Relaxed point defects in InS (Pnnm)

Each is one defect in a periodic cell, named by the atoms that it adds and removes. Nearby atoms may have rearranged, and its site needn't be the most stable one. Unless it was free, the lattice is the bulk crystal's, which may come from another functional.

One interstitial S atom (In24S25, charge +3, atomic moments summing to 0.7 μB), loosely relaxed in r2SCAN:
49
Lattice="9.4059 0 3.9639 4.703 10.6586 0 0 0 11.8916" pbc="T T T"
S 2.132 1.668 1.999
In 2.909 4.086 2.078
In 6.417 6.524 2.222
S 7.104 8.986 2.24
In 13.392 9.34 3.921
In 0.644 1.181 4.047
In 5.278 1.271 4.021
S 4.466 3.622 4.019
S 9.294 3.717 4.007
S 4.761 6.913 4.048
S 9.569 6.986 3.987
In 8.872 9.392 4.009
In 9.61 1.278 4.263
S 7 1.707 5.912
In 6.44 6.608 5.93
S 11.951 8.937 5.931
S 7.232 8.982 5.914
S 2.14 1.638 6.045
In 2.922 4.043 6.024
In 7.698 4.138 5.978
In 11.124 6.569 5.961
S 9.399 3.638 7.845
S 4.741 6.848 7.833
In 8.906 9.388 7.808
In 5.444 1.221 7.901
S 9.604 6.98 7.933
In 13.505 9.34 7.938
S 4.53 3.562 7.983
S 7.051 8.95 9.467
In 6.475 6.484 9.585
S 7.136 1.75 9.888
In 3.028 4.181 9.919
In 7.991 4.182 9.859
In 11.205 6.613 9.882
S 11.864 9.023 9.889
S 2.274 1.648 10.242
S 3.528 0.706 11.538
In 9.636 1.168 11.587
In 5.68 2.006 11.841
S 9.536 6.927 11.848
S 5.446 7.281 11.837
In 7.807 8.686 11.798
S 4.549 4.142 11.948
In 13.439 9.24 11.889
S 9.315 3.613 11.999
S 6.899 1.699 13.931
In 11.029 6.593 13.866
S 11.885 8.959 13.856
In 7.734 4.098 13.97

In in place of one S atom (In25S23, charge +1), loosely relaxed in r2SCAN:
48
Lattice="9.4059 0 3.9639 4.703 10.6586 0 0 0 11.8916" pbc="T T T"
In 0.555 1.15 0.025
S 7.233 8.971 1.898
S 2.181 1.587 1.97
In 6.639 6.552 2.027
In 2.286 4.071 2.272
S 4.371 3.665 3.82
In 5.265 1.306 3.931
S 4.999 6.925 3.945
In 4.205 9.296 3.944
In 8.73 9.47 3.917
In 0.644 1.156 4.008
S 9.27 3.596 3.997
S 9.541 7.069 3.981
In 3.013 4.095 5.922
In 7.667 4.062 5.922
In 6.538 6.599 5.932
S 7.239 9.008 5.949
S 12.04 8.969 5.916
S 2.214 1.685 5.955
S 6.787 1.73 5.951
In 11.007 6.73 6.032
S 9.379 3.628 7.813
In 0.685 1.134 7.922
S 5.006 6.911 7.934
In 4.213 9.282 7.898
In 5.328 1.325 7.991
S 9.515 7.103 8.05
In 8.745 9.502 7.978
S 4.36 3.656 8.051
In 2.244 4.064 9.49
S 7.133 1.663 9.805
In 7.838 4.057 9.848
In 6.681 6.591 9.827
In 11.175 6.615 9.937
S 7.152 9.037 9.92
S 12.043 8.96 9.886
S 2.18 1.627 9.983
In 5.471 1.495 11.825
S 9.561 7.086 11.847
In 8.891 9.566 11.837
S 9.325 3.575 11.945
In 4.134 4.059 11.887
S 5.074 6.712 11.861
In 4.226 9.201 11.879
In 7.694 3.974 13.936
In 11.025 6.719 13.856
S 12.061 8.951 13.867
S 6.99 1.592 13.957

In in place of one S atom (In25S23, charge +3), relaxed in r2SCAN:
48
Lattice="9.4059 0 3.9639 4.703 10.6586 0 0 0 11.8916" pbc="T T T"
S 2.21 1.615 1.934
In 6.51 6.611 2.035
S 7.179 9.007 1.952
In 2.25 4.036 2.436
S 4.378 3.708 3.84
S 9.554 7.052 3.936
In 13.477 9.387 3.942
In 8.761 9.45 3.945
In 0.692 1.153 3.985
In 5.181 1.329 3.961
S 9.219 3.634 3.96
S 4.915 6.978 3.963
S 2.26 1.7 5.938
S 6.779 1.714 5.935
In 3.02 4.125 5.945
In 7.615 4.057 5.902
In 6.506 6.597 5.921
In 11.054 6.709 5.936
S 7.24 8.993 5.941
S 11.945 9.006 5.922
S 9.329 3.616 7.821
In 0.803 1.132 7.948
In 5.271 1.308 7.947
S 4.967 6.896 7.93
In 4.31 9.288 7.896
In 8.823 9.425 7.916
In 13.52 9.354 7.917
S 4.42 3.673 8.007
S 9.58 7.027 7.991
In 2.359 4.067 9.462
In 6.575 6.582 9.849
S 6.945 1.743 9.9
In 7.88 4.099 9.919
In 11.193 6.63 9.927
S 7.174 9.001 9.858
S 2.278 1.657 10.023
S 12.016 9 9.95
In 5.801 0.665 11.84
In 8.673 9.279 11.849
In 0.573 1.234 11.889
S 4.956 6.917 11.865
S 9.55 6.945 11.868
S 9.387 3.568 11.955
In 4.598 4.2 12.043
S 12.013 9.031 13.788
S 6.783 1.753 13.851
In 7.742 4.086 13.87
In 11.098 6.731 13.866

In in place of one S atom (In25S23, charge -1), loosely relaxed in r2SCAN:
48
Lattice="9.4059 0 3.9639 4.703 10.6586 0 0 0 11.8916" pbc="T T T"
S 7.257 9.05 1.949
S 2.106 1.671 2.031
In 2.873 4.104 2.103
In 6.695 6.614 2.083
S 4.986 6.965 3.948
In 4.116 9.329 3.93
In 8.776 9.462 3.95
In 5.33 1.283 3.993
S 4.477 3.637 4.049
S 9.272 3.669 3.998
S 9.516 7.06 3.966
In 2.841 4.036 5.911
In 7.661 4.072 5.92
S 11.941 8.91 5.922
S 7.199 9.021 5.924
S 2.064 1.655 5.951
S 6.93 1.663 5.954
In 6.491 6.598 5.96
In 10.97 6.559 6.058
S 4.49 3.655 7.771
In 9.893 1.245 7.927
In 5.331 1.301 7.907
S 9.236 3.698 7.889
In 4.13 9.336 7.936
In 8.693 9.528 7.936
In 0.567 1.237 7.972
S 5.005 6.981 7.979
S 9.427 7.124 8.034
In 2.969 4.168 9.739
S 7.061 1.584 9.76
S 2.134 1.745 9.915
In 7.639 4.023 9.853
In 11.053 6.577 9.932
In 6.726 6.666 9.87
S 11.987 8.91 9.898
S 7.163 9.14 9.922
S 9.434 7.122 11.817
In 0.581 1.229 11.899
In 5.559 1.48 11.903
S 9.151 3.625 11.866
In 4.595 4.135 11.897
S 5.154 6.833 11.922
In 4.117 9.275 11.887
In 8.866 9.617 11.862
In 10.973 6.553 13.77
In 7.703 4.005 13.927
S 11.969 8.899 13.872
S 7.074 1.58 14.041

In in place of one S atom (In25S23, charge -3), loosely relaxed in r2SCAN:
48
Lattice="9.4059 0 3.9639 4.703 10.6586 0 0 0 11.8916" pbc="T T T"
In 3.093 4.11 1.943
S 7.261 9.13 1.969
S 2.038 1.783 2.053
In 6.73 6.685 2.102
S 9.152 3.702 3.921
S 4.93 7 3.939
In 8.811 9.474 3.944
In 5.381 1.289 3.981
In 9.96 1.309 3.979
S 9.558 7.074 3.972
S 4.469 3.624 4.08
In 7.672 4.102 5.935
In 6.425 6.59 5.934
S 7.202 8.999 5.897
S 11.967 8.96 5.904
S 2.039 1.621 5.956
S 6.945 1.684 5.967
In 2.828 3.992 5.959
In 11.099 6.557 6.001
S 4.472 3.629 7.83
In 5.366 1.291 7.928
In 9.818 1.337 7.937
S 4.904 6.987 7.913
In 13.509 9.38 7.911
In 8.729 9.519 7.877
S 9.075 3.74 8.011
S 9.546 7.144 7.962
S 7.008 1.498 9.824
In 6.695 6.679 9.783
S 7.163 9.145 9.82
S 2.119 1.731 9.929
In 11.092 6.546 9.907
S 11.951 8.906 9.899
In 3.106 4.092 9.984
In 7.421 3.998 10.084
S 9.492 6.951 11.843
In 8.883 9.405 11.811
In 5.235 1.317 11.889
S 9.235 3.66 11.867
In 5.067 4.1 11.912
S 5.187 7.036 11.915
In 4.17 9.349 11.883
In 13.488 9.358 11.906
In 9.931 1.257 11.955
In 7.514 4.005 13.74
In 11.054 6.476 13.825
S 11.983 8.865 13.897
S 7.029 1.539 13.989

In in place of one S atom (In25S23, charge +2, atomic moments summing to 0.6 μB), relaxed in r2SCAN:
48
Lattice="9.4059 0 3.9639 4.703 10.6586 0 0 0 11.8916" pbc="T T T"
S 2.224 1.597 1.948
S 7.235 8.979 1.919
In 6.611 6.566 2.037
In 2.275 4.047 2.381
S 4.383 3.682 3.843
In 8.756 9.457 3.935
In 0.696 1.137 3.989
In 5.243 1.312 3.95
S 9.26 3.595 3.982
S 4.977 6.945 3.95
S 9.548 7.048 3.964
In 4.169 9.313 3.958
S 6.794 1.716 5.949
In 3.016 4.105 5.935
In 7.654 4.054 5.911
In 6.519 6.593 5.94
S 7.248 8.993 5.943
S 12.011 8.974 5.918
S 2.239 1.687 5.951
In 11.028 6.718 5.986
S 9.366 3.603 7.815
In 0.724 1.123 7.924
S 4.99 6.921 7.945
In 4.208 9.295 7.902
In 8.79 9.468 7.943
In 5.306 1.319 7.969
S 4.388 3.667 8.029
S 9.546 7.059 8.016
In 2.275 4.055 9.44
In 6.66 6.59 9.828
S 7.025 1.702 9.866
In 7.855 4.068 9.869
In 11.189 6.618 9.928
S 7.196 9.022 9.898
S 12.017 8.977 9.902
S 2.221 1.636 9.987
In 5.429 1.322 11.842
In 8.827 9.465 11.844
In 0.583 1.171 11.907
S 9.357 3.572 11.945
In 4.222 4.161 11.909
S 5.046 6.777 11.865
S 9.57 7.046 11.859
In 4.167 9.264 11.876
S 6.899 1.652 13.906
In 7.719 4.005 13.914
In 11.063 6.72 13.866
S 12.03 8.981 13.855

In in place of one S atom (In25S23, charge -2, atomic moments summing to 0.6 μB), loosely relaxed in r2SCAN:
48
Lattice="9.4059 0 3.9639 4.703 10.6586 0 0 0 11.8916" pbc="T T T"
S 2.058 1.744 2.041
In 3.031 4.103 1.965
S 7.259 9.105 1.954
In 6.698 6.666 2.08
S 9.182 3.694 3.949
S 4.953 7.002 3.939
In 8.799 9.469 3.947
In 5.349 1.292 3.994
In 9.965 1.285 3.976
S 9.53 7.067 3.959
S 4.475 3.637 4.06
In 2.847 4.016 5.939
In 7.651 4.093 5.93
In 6.451 6.604 5.942
S 11.942 8.938 5.906
S 7.204 9.016 5.909
S 2.052 1.645 5.954
S 6.929 1.677 5.966
In 11.049 6.544 6.006
S 4.48 3.641 7.813
In 5.342 1.293 7.922
In 9.843 1.314 7.935
S 4.952 6.996 7.946
In 13.5 9.374 7.897
In 8.731 9.509 7.895
In 0.557 1.254 7.988
S 9.107 3.727 7.973
S 9.508 7.127 7.978
S 7.046 1.508 9.793
In 6.689 6.679 9.84
S 2.132 1.739 9.934
In 3.064 4.125 9.916
In 11.074 6.554 9.911
S 11.959 8.906 9.897
S 7.188 9.142 9.871
In 7.469 3.998 10.007
S 9.466 7.023 11.832
In 8.862 9.485 11.84
In 5.464 1.32 11.908
S 9.185 3.643 11.876
In 4.958 4.093 11.896
S 5.14 6.961 11.92
In 4.132 9.331 11.88
In 13.506 9.356 11.896
In 7.568 4.006 13.819
In 11.024 6.504 13.801
S 11.968 8.882 13.876
S 7.059 1.546 14.024

S in place of one In atom (In23S25, charge +1), loosely relaxed in r2SCAN:
48
Lattice="9.4059 0 3.9639 4.703 10.6586 0 0 0 11.8916" pbc="T T T"
In 6.533 6.627 2.021
S 7.228 9.01 1.956
In 3.051 4.035 2.141
S 2.664 1.607 2.3
S 9.229 3.708 3.824
In 0.82 1.252 3.942
In 5.033 1.341 3.885
S 4.939 7.025 3.948
In 13.181 8.903 3.907
S 9.614 6.939 3.99
In 4.235 9.434 3.962
In 8.828 9.366 3.981
S 4.623 3.817 4.147
S 6.839 1.625 5.884
In 6.492 6.551 5.914
S 7.234 8.953 5.947
In 7.603 3.974 5.952
In 2.946 4.088 6.045
In 11.131 6.49 6.015
S 11.927 8.953 5.98
S 2.171 1.693 6.076
S 9.276 3.599 7.836
In 4.207 9.349 7.839
In 5.397 1.226 7.913
S 4.934 6.951 7.909
In 8.792 9.42 7.917
S 4.433 3.567 8.048
S 9.6 7.015 7.963
In 7.714 4.043 9.806
In 6.609 6.597 9.794
S 6.916 1.671 9.919
In 11.191 6.626 9.925
S 7.166 9.046 9.865
S 12.004 8.996 9.856
In 2.998 4.152 10.022
S 1.877 1.792 10.119
S 5.036 6.866 11.832
In 8.722 9.475 11.848
In 5.289 1.286 11.872
In 9.867 1.306 11.884
S 4.538 3.689 11.939
S 9.15 3.7 11.87
S 9.56 7.073 11.85
S 11.899 8.986 13.749
In 7.482 4.033 13.767
In 11.046 6.566 13.806
S 6.761 1.66 13.899
S 9.87 1.738 15.581

S in place of one In atom (In23S25, charge +3), loosely relaxed in r2SCAN:
48
Lattice="9.4059 0 3.9639 4.703 10.6586 0 0 0 11.8916" pbc="T T T"
S 1.846 1.599 1.654
In 2.932 4.009 1.865
S 7.199 9.024 1.932
In 6.481 6.611 2.013
In 5.463 1.335 3.949
S 4.332 3.551 3.902
S 4.833 6.962 3.918
S 9.388 4.405 3.963
S 9.594 6.501 3.972
In 8.371 9.867 3.993
S 11.953 9.02 5.792
S 1.984 1.567 5.857
S 6.999 1.735 5.913
In 2.803 3.942 5.928
In 6.319 6.571 5.927
In 7.643 4.168 5.98
In 11.31 6.578 6.006
S 7.221 8.917 5.966
In 5.42 1.208 7.904
S 4.287 3.435 7.948
S 9.279 3.717 7.85
S 9.69 6.992 7.903
In 13.412 9.317 7.895
In 8.875 9.363 7.902
In 9.626 1.265 7.953
S 4.895 6.925 7.988
S 7.016 1.684 9.882
In 7.762 4.101 9.881
In 11.175 6.537 9.941
In 6.589 6.606 9.872
S 11.922 8.937 9.915
S 7.311 9.01 9.911
In 2.94 3.993 9.995
S 1.912 1.566 10.255
In 9.804 1.206 11.823
In 5.496 1.228 11.929
S 0.635 1.359 11.88
S 4.567 3.567 11.885
S 9.32 3.66 11.873
S 5.022 6.909 11.861
In 4.288 9.259 11.876
In 13.502 9.288 11.886
In 8.896 9.401 11.895
S 9.682 7.011 11.976
In 7.712 4.155 13.778
In 11.332 6.584 13.846
S 7.07 1.731 13.937
S 11.995 9.024 13.958

S in place of one In atom (In23S25, charge -1), loosely relaxed in r2SCAN:
48
Lattice="9.4059 0 3.9639 4.703 10.6586 0 0 0 11.8916" pbc="T T T"
S 7.238 9.018 1.937
In 6.573 6.59 1.957
In 2.992 4.125 2.15
S 2.588 1.699 2.232
In 4.22 9.438 3.833
In 0.794 1.253 3.879
In 5.028 1.439 3.927
S 9.355 3.875 3.928
S 4.992 7.052 3.909
S 9.612 7.121 3.987
In 8.826 9.483 3.971
S 4.547 3.883 4.192
S 12.151 9.049 5.743
In 7.785 4.06 5.866
In 6.554 6.564 5.879
In 11.271 6.679 5.887
S 7.219 8.998 5.931
S 2.167 1.663 6.013
S 6.758 1.771 5.969
In 2.875 4.08 6.111
S 4.946 6.901 7.847
In 4.138 9.286 7.806
In 0.538 1.176 7.914
S 9.284 3.613 7.89
S 9.685 7.06 7.855
In 8.807 9.424 7.886
In 5.294 1.306 7.952
S 4.114 3.51 8.239
In 6.515 6.462 9.801
S 7.233 8.878 9.833
S 12.01 8.98 9.774
In 7.725 3.973 9.867
In 11.167 6.625 9.876
S 6.84 1.651 9.958
S 1.849 1.36 10.178
In 2.485 3.924 10.223
In 4.354 9.214 11.645
S 5.018 6.852 11.814
S 9.595 7.059 11.847
In 8.745 9.45 11.835
In 5.19 1.339 11.935
S 9.208 3.587 11.914
S 4.367 3.697 11.894
S 12.016 8.921 13.769
S 6.699 1.743 13.913
In 11.081 6.588 13.859
In 7.714 4.05 13.956
S 9.72 0.931 15.453

S in place of one In atom (In23S25, charge -3), loosely relaxed in r2SCAN:
48
Lattice="9.4059 0 3.9639 4.703 10.6586 0 0 0 11.8916" pbc="T T T"
In 3.023 4.098 1.967
In 6.482 6.588 1.973
S 7.25 8.981 1.952
S 2.582 1.697 2.141
In 4.964 1.425 3.931
S 9.256 3.769 3.943
S 4.667 3.942 3.94
In 8.868 9.421 3.93
In 0.903 1.308 3.955
S 9.581 7.016 3.975
S 4.951 7.11 3.952
In 7.684 3.964 5.843
S 6.641 1.689 5.938
S 2.412 1.759 5.924
In 3.03 4.14 5.885
In 11.14 6.548 5.938
In 6.548 6.566 5.927
S 7.253 8.993 5.903
S 11.912 8.953 5.939
S 4.635 3.931 7.845
In 8.885 9.407 7.834
In 4.986 1.426 7.92
S 9.184 3.572 7.922
S 4.987 7.046 7.925
S 9.61 6.972 7.916
In 13.598 9.515 7.85
S 2.771 1.645 9.662
In 2.997 4.083 9.806
S 7.29 8.931 9.816
S 6.689 1.648 9.885
In 6.574 6.524 9.886
In 11.205 6.633 9.876
S 12.018 9.013 9.853
In 7.708 3.91 10
In 5.065 1.339 11.85
S 4.533 3.795 11.827
S 4.935 6.927 11.838
S 9.545 6.97 11.8
In 8.734 9.417 11.845
In 13.542 9.41 11.875
S 9.212 3.396 12.045
In 9.759 1.056 13.151
S 11.785 8.851 13.744
S 6.623 1.717 13.847
In 11.012 6.474 13.823
In 7.648 4.042 13.97
S 9.543 0.617 15.606
In 13.289 9.165 15.719

S in place of one In atom (In23S25, charge +2, atomic moments summing to 0.7 μB), loosely relaxed in r2SCAN:
48
Lattice="9.4059 0 3.9639 4.703 10.6586 0 0 0 11.8916" pbc="T T T"
S 7.206 9.025 1.944
S 2.435 1.65 2.146
In 3.027 4.058 2.08
In 6.541 6.635 2.052
In 0.708 1.247 3.943
In 5.205 1.293 3.948
S 9.295 3.787 3.872
In 8.756 9.404 3.947
S 4.923 6.984 3.959
S 9.599 6.989 3.978
In 13.13 8.792 3.954
In 4.206 9.393 3.989
S 4.56 3.714 4.076
S 6.924 1.607 5.899
In 6.48 6.571 5.923
S 7.232 8.969 5.939
S 2.128 1.676 6.044
In 7.58 3.997 5.988
In 2.925 4.056 6.018
In 11.058 6.483 6.035
S 11.891 8.929 6.014
In 5.43 1.212 7.921
S 9.255 3.618 7.852
S 4.952 6.948 7.935
In 4.184 9.319 7.878
In 8.8 9.425 7.908
S 4.49 3.567 7.982
S 9.553 7.003 7.99
In 7.702 4.073 9.823
In 6.657 6.646 9.802
S 6.958 1.675 9.927
In 11.172 6.597 9.93
S 11.988 8.968 9.884
S 7.183 9.094 9.863
In 3.113 4.213 9.97
S 1.885 1.874 10.091
In 9.769 1.295 11.8
S 5.076 6.834 11.846
In 8.746 9.457 11.847
In 5.358 1.25 11.891
S 4.563 3.644 11.937
S 9.172 3.712 11.875
S 9.534 7.044 11.857
In 7.501 4.041 13.75
In 11.031 6.557 13.802
S 11.891 8.977 13.784
S 6.868 1.647 13.915
S 10.017 1.868 15.633

S in place of one In atom (In23S25, charge -2, atomic moments summing to 0.7 μB), relaxed in r2SCAN:
48
Lattice="9.4059 0 3.9639 4.703 10.6586 0 0 0 11.8916" pbc="T T T"
S 7.261 8.96 1.947
In 3.055 4.095 1.99
In 6.449 6.592 1.966
S 2.588 1.689 2.158
In 4.878 1.386 3.947
S 9.13 3.542 3.949
S 4.691 3.918 3.95
In 8.879 9.335 3.93
In 13.257 9.327 3.874
In 4.208 9.514 3.92
In 0.892 1.313 3.971
S 9.62 6.9 3.966
S 4.935 7.096 3.959
S 6.62 1.633 5.93
S 2.426 1.746 5.923
In 7.574 3.928 5.917
In 3.046 4.136 5.891
In 6.515 6.554 5.938
In 11.194 6.559 5.95
S 7.267 8.949 5.907
S 11.909 8.987 5.961
S 4.681 3.909 7.829
In 8.882 9.387 7.848
In 5.01 1.391 7.942
S 9.169 3.574 7.916
S 4.963 7.044 7.938
S 9.634 6.966 7.913
S 2.785 1.663 9.65
In 3.058 4.103 9.788
S 7.272 8.952 9.835
S 6.71 1.646 9.894
In 6.547 6.551 9.909
In 11.22 6.627 9.875
S 12.02 9.016 9.862
In 7.682 3.932 9.977
In 5.082 1.337 11.847
S 4.553 3.808 11.836
S 9.589 6.984 11.812
In 8.76 9.413 11.844
S 4.916 7.051 11.852
In 13.524 9.406 11.879
S 9.189 3.459 12.035
In 9.824 1.126 12.928
In 11.087 6.499 13.806
S 11.795 8.907 13.775
S 6.596 1.671 13.867
In 7.535 4 13.924
S 9.621 0.819 15.508
